Relaxed structures: amorphous SiO2/HfO2 with an oxide layer of 75% B and 25% Ta

Each slab has the added oxide between SiO2 below and HfO2 above. Learned potentials melted, quenched and relaxed it. DFT then relaxed only its middle, for up to 12 steps.

A slab (B6Hf24O110Si24Ta2), relaxed in r2SCAN:
166
Lattice="10.5 0 0 0 10.5 0 0 0 29" pbc="T T F"
O 8.124 0.929 5.285
O 7.974 6.078 5.429
O 9.106 3.44 5.486
O 7.489 8.835 5.502
O 5.513 0.102 5.598
O 0.269 1.223 5.557
Si 9.298 1.867 5.923
Si 7.098 10.354 5.947
O 2.879 0.58 6.098
O 4.642 2.486 6.19
Si 8.251 4.642 6.208
O 5.643 7.14 6.223
Si 7.268 7.373 6.183
O 6.774 4.021 6.408
O 4.247 4.987 6.445
O 1.047 9.253 6.362
Si 1.318 0.357 6.478
Si 4.408 0.924 6.482
O 2.831 7.26 6.541
Si 5.257 3.793 6.877
Si 4.265 6.544 6.865
Si 1.547 7.996 7.268
O 9.171 1.807 7.544
O 7.22 0.104 7.559
O 9.016 5.047 7.597
O 0.276 7.023 7.551
O 8.074 7.434 7.616
O 1.049 0.831 8.015
O 4.71 0.629 8.072
Si 9.333 6.546 8.171
O 5.75 8.758 8.375
O 5.366 3.629 8.489
O 4.401 6.579 8.487
Si 6.03 10.327 8.613
Si 10.263 1.562 8.696
O 2.059 8.61 8.676
O 2.837 3.448 9.049
O 0.19 3.059 9.141
Si 5.201 7.648 9.381
Si 4.314 3.683 9.74
O 9.339 6.495 9.785
O 9.763 0.684 9.948
Si 1.523 3.282 9.998
O 6.39 0.079 10.152
Si 2.599 8.481 10.172
O 6.217 6.808 10.325
O 4.196 8.513 10.302
O 4.368 5.052 10.645
O 2.167 7.054 10.743
O 4.487 2.466 10.81
O 1.62 1.932 10.885
O 9.735 8.767 10.883
O 2.081 9.782 10.934
O 1.349 4.547 10.951
Si 9.451 7.199 11.234
Si 9.603 10.318 11.294
Si 5.439 5.976 11.505
Si 1.586 5.93 11.722
Si 1.852 0.622 11.756
Si 6.644 10.435 11.759
O 8.218 0.242 11.973
O 0.143 6.532 12.126
Si 4.458 1.9 12.335
O 8.204 6.988 12.256
O 0.334 0.211 12.416
O 6.146 4.876 12.443
O 6.232 9.027 12.382
O 5.803 1.053 12.535
O 4.923 7.097 12.581
O 3.141 0.966 12.658
O 2.541 5.608 12.966
B 5.63 8.116 13.232
O 4.488 3.061 13.433
B 8.498 7.505 13.518
O 9.091 8.738 13.541
Si 5.404 4.349 13.802
O 1.894 8.643 14.147
B 3.129 5.827 14.189
O 4.332 5.328 14.524
Hf 0.116 9.523 14.455
O 5.775 8.172 14.578
O 8.276 6.806 14.658
O 6.581 4.113 14.826
B 1.586 7.515 14.848
O 0.773 0.863 15.149
O 2.428 6.496 15.15
O 8.746 2.03 15.336
O 0.271 7.491 15.261
O 9.37 9.867 16.124
Hf 7.34 3.093 16.258
Hf 9.264 6.51 16.331
Ta 10.028 1.221 16.437
O 5.013 10.237 16.356
O 5.797 1.951 16.511
Hf 5.96 8.566 16.548
O 8.92 4.551 16.599
B 4.861 1.009 16.79
O 7.713 7.363 17.444
O 4.605 7.587 17.448
O 3.818 1.331 17.633
O 0.4 2.631 17.683
O 10.319 7.579 17.755
O 8.364 2.034 17.886
O 0.157 0.09 18.043
O 7.282 9.928 18.049
O 3.711 5.032 18.076
O 0.355 5.115 18.116
O 7.206 4.249 18.311
Hf 9.148 9.175 18.276
Hf 2.108 4.067 18.429
Ta 9.294 3.854 18.534
Hf 3.985 6.739 19.152
B 6.223 3.903 19.262
O 2.203 7.606 19.344
Hf 7.275 0.95 19.44
O 5.88 2.608 19.475
Hf 0.485 6.709 19.538
Hf 3.812 1.071 19.588
Hf 0.554 1.273 19.599
O 2.282 2.489 19.616
Hf 7.374 6.688 19.582
O 5.733 7.611 19.785
O 9.052 5.238 19.901
O 9.036 7.845 19.866
O 9.084 0.039 19.971
O 5.543 0.067 19.998
O 9.603 2.708 19.959
O 5.793 5.007 19.965
O 2.176 10.497 20.019
O 1.933 5.14 20.06
O 0.385 1.114 21.674
O 3.885 1.121 21.671
O 7.385 1.121 21.673
O 0.388 6.364 21.678
O 3.885 6.373 21.675
O 7.384 6.374 21.678
O 0.387 3.838 21.868
O 3.886 3.846 21.871
O 7.389 3.848 21.866
O 0.385 9.088 21.859
O 3.886 9.095 21.873
O 7.385 9.095 21.871
Hf 2.135 4.96 22.16
Hf 5.637 4.964 22.156
Hf 9.139 4.962 22.16
Hf 2.134 10.208 22.152
Hf 5.635 10.212 22.158
Hf 9.136 10.211 22.153
Hf 0.385 2.371 23.259
Hf 3.884 2.373 23.256
Hf 7.386 2.377 23.255
Hf 0.386 7.626 23.257
Hf 3.885 7.623 23.262
Hf 7.385 7.627 23.262
O 2.134 1.079 23.624
O 5.633 1.083 23.627
O 9.134 1.081 23.626
O 2.138 6.331 23.632
O 5.634 6.333 23.63
O 9.136 6.333 23.631
O 2.133 3.52 23.689
O 5.638 3.524 23.681
O 9.136 3.523 23.686
O 2.13 8.773 23.683
O 5.636 8.775 23.69
O 9.139 8.775 23.682

A slab (B6Hf24O110Si24Ta2), relaxed in r2SCAN:
166
Lattice="10.5 0 0 0 10.5 0 0 0 29" pbc="T T F"
O 7.371 4.934 5.341
O 4.651 5.591 5.313
O 2.756 3.813 5.549
O 6.246 7.569 5.527
O 1.428 1.684 5.588
O 9.384 2.866 5.583
Si 6.162 5.963 5.83
O 9.777 0.232 5.852
O 4.251 1.66 6.015
Si 3.29 5.213 6.131
O 2.093 6.323 6.144
Si 10.389 1.69 6.156
Si 2.782 2.344 6.237
O 6.855 2.518 6.192
Si 8.045 3.649 6.169
O 6.211 10.37 6.153
O 8.3 8.687 6.301
O 0.492 8.458 6.491
Si 6.706 8.83 6.473
Si 5.757 1.38 6.628
Si 9.676 9.382 6.736
Si 1.117 7.121 7.182
O 6.214 5.723 7.435
O 8.59 4.231 7.609
O 3.717 4.89 7.662
O 10.267 6.33 7.668
O 10.495 1.789 7.788
O 2.528 2.356 7.855
O 6.161 8.542 7.97
O 5.701 1.542 8.241
O 9.468 9.701 8.307
Si 9.78 4.975 8.434
O 0.676 4.146 8.473
Si 5.046 5.304 8.467
O 2.06 7.514 8.453
Si 1.121 2.605 8.629
O 5.514 4.021 9.326
O 4.8 6.641 9.335
Si 5.656 8.021 9.412
Si 5.53 2.423 9.555
O 0.964 9.426 9.919
Si 9.899 9.816 9.854
O 9.354 5.111 10.003
Si 1.623 7.94 9.977
O 4.772 9.185 10.118
O 1.331 2.245 10.174
O 4.18 1.959 10.304
O 6.788 1.988 10.468
O 0.587 6.867 10.528
O 6.844 7.708 10.451
O 9.582 0.751 10.564
O 9.101 8.763 10.766
O 2.76 7.987 11.103
Si 10.386 5.598 11.189
O 1.065 4.516 11.515
Si 7.679 8.606 11.497
Si 3.924 9.014 11.499
Si 1.354 2.943 11.639
O 6.978 10.064 11.709
Si 3.894 1.498 11.824
Si 6.779 1.169 11.857
O 3.35 10.476 11.909
Si 9.546 1.159 12.138
O 2.766 2.55 12.364
O 0.127 2.306 12.48
O 5.356 1.528 12.574
O 8.095 1.703 12.63
O 9.629 5.942 12.555
O 4.787 8.372 12.705
O 7.863 7.853 12.904
O 9.94 10.396 13.083
Si 8.576 6.571 13.624
O 7.418 5.45 13.87
B 4.794 7.652 13.865
O 4.007 6.649 14.264
O 1.821 1.071 14.748
B 7.238 4.413 14.728
Ta 0.167 0.274 14.816
O 5.941 3.936 14.813
O 5.748 7.979 14.879
O 5.618 10.316 14.894
O 9.231 7.017 15.017
O 4.599 1.952 15.217
B 4.865 3.339 15.298
B 6.334 9.182 15.253
B 5.678 1.072 15.393
O 8.234 3.86 15.453
O 9.603 1.419 15.725
O 0.7 3.528 15.776
O 0.264 9.277 15.837
O 3.812 3.974 15.911
O 6.759 1.545 16.06
Hf 2.344 2.478 16.093
O 7.417 9.182 16.053
O 3.155 8.586 16.225
Hf 4.14 6.895 16.289
Ta 9.591 3.281 16.718
Hf 9.347 8.122 16.677
B 6.814 2.291 17.207
O 2.731 5.96 17.442
O 2.469 0.875 17.463
O 5.367 5.629 17.512
O 9.322 4.798 17.732
O 8.021 2.334 17.847
O 5.697 2.824 17.834
O 5.122 8.108 17.831
O 5.339 0.119 17.865
O 2.213 3.344 17.921
O 7.892 7.308 17.864
Hf 3.505 9.579 17.855
O 8.919 9.866 18.039
O 0.033 7.328 18.137
Hf 3.986 4.309 18.182
Hf 6.937 9.32 18.235
O 10.472 2.294 18.286
Hf 9.045 6.149 19.148
Hf 1.818 6.669 19.113
O 2.552 8.437 19.102
Hf 9.163 0.989 19.154
Hf 1.947 1.756 19.266
Hf 5.758 6.705 19.306
Hf 5.26 1.456 19.4
O 7.161 0.48 19.703
O 3.833 2.858 19.654
O 3.817 5.664 19.738
O 3.61 0.327 19.768
O 0.428 0.369 19.828
O 7.226 5.414 19.791
O 0.324 5.45 19.863
O 6.804 8.295 19.862
O 1.986 1.449 21.442
O 5.481 1.447 21.436
O 8.99 1.45 21.434
O 1.987 6.697 21.439
O 5.484 6.698 21.438
O 8.988 6.701 21.436
O 1.985 4.175 21.632
O 5.482 4.176 21.627
O 8.984 4.178 21.629
O 1.987 9.424 21.63
O 5.483 9.426 21.634
O 8.987 9.43 21.63
Hf 0.238 0.046 21.923
Hf 3.734 0.044 21.927
Hf 7.235 0.043 21.921
Hf 0.234 5.295 21.922
Hf 3.733 5.296 21.923
Hf 7.233 5.295 21.922
Hf 1.984 2.711 23.024
Hf 5.483 2.71 23.017
Hf 8.984 2.709 23.017
Hf 1.985 7.96 23.021
Hf 5.484 7.959 23.022
Hf 8.986 7.962 23.018
O 0.235 1.421 23.393
O 3.736 1.421 23.396
O 7.236 1.42 23.387
O 0.232 3.861 23.447
O 3.734 3.862 23.45
O 7.231 3.86 23.443
O 0.235 6.672 23.39
O 3.734 6.67 23.394
O 7.236 6.671 23.39
O 0.235 9.113 23.448
O 7.235 9.111 23.447
O 3.733 9.111 23.454

A slab (B6Hf24O110Si24Ta2), relaxed in r2SCAN:
166
Lattice="10.5 0 0 0 10.5 0 0 0 29" pbc="T T F"
O 0.847 8.879 5.203
O 0.932 1.259 5.419
O 0.265 6.257 5.53
O 2.784 7.264 5.545
Si 1.23 7.497 5.973
O 1.045 3.868 6.124
Si 0.783 10.255 6.054
O 8.918 4.305 6.192
O 5.348 8.243 6.155
O 4.71 5.647 6.283
Si 10.377 4.962 6.437
Si 4.135 7.156 6.402
Si 1.398 2.364 6.548
O 9.794 10.191 6.65
O 8.168 1.87 6.774
O 2.973 2.084 6.849
O 4.761 0.127 6.939
O 6.418 3.913 6.97
Si 7.937 3.423 7.147
O 2.071 10.156 7.072
Si 5.804 9.42 7.223
O 7.31 9.97 7.155
Si 8.584 0.428 7.397
Si 3.33 0.616 7.479
Si 5.347 4.935 7.599
O 1.03 7.616 7.603
O 0.608 2.029 7.929
O 10.328 5.417 7.999
O 3.703 7.353 7.961
O 4.253 4.157 8.508
O 5.888 6.121 8.621
O 8.192 3.64 8.72
O 5.713 8.797 8.727
Si 0.256 6.779 8.768
O 9.165 0.664 8.919
Si 4.938 7.411 9.017
O 3.46 0.611 9.086
Si 0.042 1.427 9.345
O 9.559 7.662 9.465
O 1.262 0.638 10.033
O 1.264 6.372 9.959
Si 4.257 3.878 10.096
Si 7.416 3.307 10.185
O 3.05 2.821 10.345
O 5.804 3.473 10.296
Si 2.736 1.235 10.354
O 7.469 1.728 10.642
O 4.774 7.447 10.605
O 9.925 1.993 10.745
Si 9.247 8.155 11.02
O 3.9 5.088 11.101
O 8.831 9.739 11.081
O 8.043 4.425 11.172
Si 8.737 0.912 11.267
Si 1.26 6.745 11.534
O 8.229 7.05 11.699
O 3.18 0.775 11.822
Si 4.072 6.561 11.754
O 0.16 7.899 11.816
O 2.672 7.341 11.973
O 1.122 5.373 12.371
Si 8.152 5.532 12.351
O 8.787 1.106 12.851
B 0.226 4.68 13.119
O 9.454 5.127 13.225
O 4.771 6.541 13.184
Si 2.729 0.752 13.36
O 6.972 5.379 13.42
O 1.316 10.467 13.511
O 0.647 3.542 13.75
O 6.74 0.708 13.99
B 8.035 1.126 13.965
O 3.849 10.37 14.108
O 2.623 2.19 14.159
Si 5.605 5.625 14.251
O 9.732 8.855 14.372
B 1.707 3.232 14.523
O 4.78 4.312 14.611
B 3.945 9.08 14.565
O 2.793 8.329 14.751
O 5.169 8.632 14.863
Ta 1.067 9.161 14.858
O 8.629 1.605 15.091
B 6.14 0.692 15.239
B 9.474 7.879 15.314
O 5.262 1.644 15.607
O 8.197 7.616 15.619
O 2.067 3.854 15.669
O 5.914 6.382 15.68
O 0.206 7.379 15.831
Hf 4.008 3.123 16.001
O 6.621 10.235 16.145
Ta 6.42 8.126 16.232
O 1.221 10.159 16.346
Si 8.682 2.473 16.425
O 7.566 3.643 16.561
O 10.179 2.887 16.696
O 2.895 2.211 17.536
O 4.828 4.231 17.587
O 8.107 1.489 17.725
O 5.074 8.728 17.662
O 10.182 5.112 17.871
Hf 0.799 6.757 17.9
O 7.482 8.524 17.908
Hf 1.153 3.356 18.005
O 10.193 8.53 18.045
O 5.426 1.508 18.197
Hf 6.497 3.173 18.189
O 2.251 5.294 18.211
Hf 6.567 10.315 18.301
O 2.279 8.115 18.414
Hf 1.141 9.97 18.398
O 0.514 1.385 18.45
Hf 3.767 1.671 19.419
Hf 3.859 4.87 19.392
Hf 4.016 8.553 19.368
O 2.822 10.389 19.419
Hf 9.315 1.519 19.505
O 7.954 3.356 19.531
Hf 8.844 8.387 19.516
Hf 9.102 5.065 19.561
O 7.909 6.605 19.616
O 7.997 10.338 19.688
O 2.616 3.264 19.772
O 4.683 6.697 19.824
O 5.22 3.346 19.948
O 10.463 3.336 19.886
O 0.02 6.744 19.889
O 5.301 10.111 19.931
O 10.425 10.137 20.025
O 4.039 1.501 21.593
O 9.286 1.499 21.59
O 4.034 4.992 21.596
O 9.284 4.992 21.597
O 4.038 8.491 21.597
O 9.286 8.489 21.595
O 1.312 1.495 21.79
O 6.563 1.494 21.785
O 1.31 4.994 21.799
O 6.561 4.993 21.793
O 1.312 8.492 21.793
O 6.562 8.492 21.79
Hf 0.197 3.243 22.082
Hf 5.446 3.243 22.078
Hf 0.197 6.743 22.086
Hf 5.447 6.741 22.08
Hf 0.2 10.244 22.077
Hf 5.45 10.244 22.079
Hf 2.784 1.494 23.177
Hf 8.034 1.494 23.174
Hf 2.783 4.992 23.182
Hf 8.032 4.992 23.18
Hf 2.783 8.492 23.181
Hf 8.032 8.492 23.178
O 4.077 10.245 23.549
O 9.326 10.246 23.544
O 1.634 3.242 23.609
O 4.075 3.243 23.552
O 6.884 3.242 23.603
O 9.326 3.242 23.554
O 1.634 6.745 23.613
O 4.074 6.742 23.55
O 6.884 6.744 23.606
O 9.324 6.743 23.556
O 1.637 10.244 23.604
O 6.887 10.245 23.603
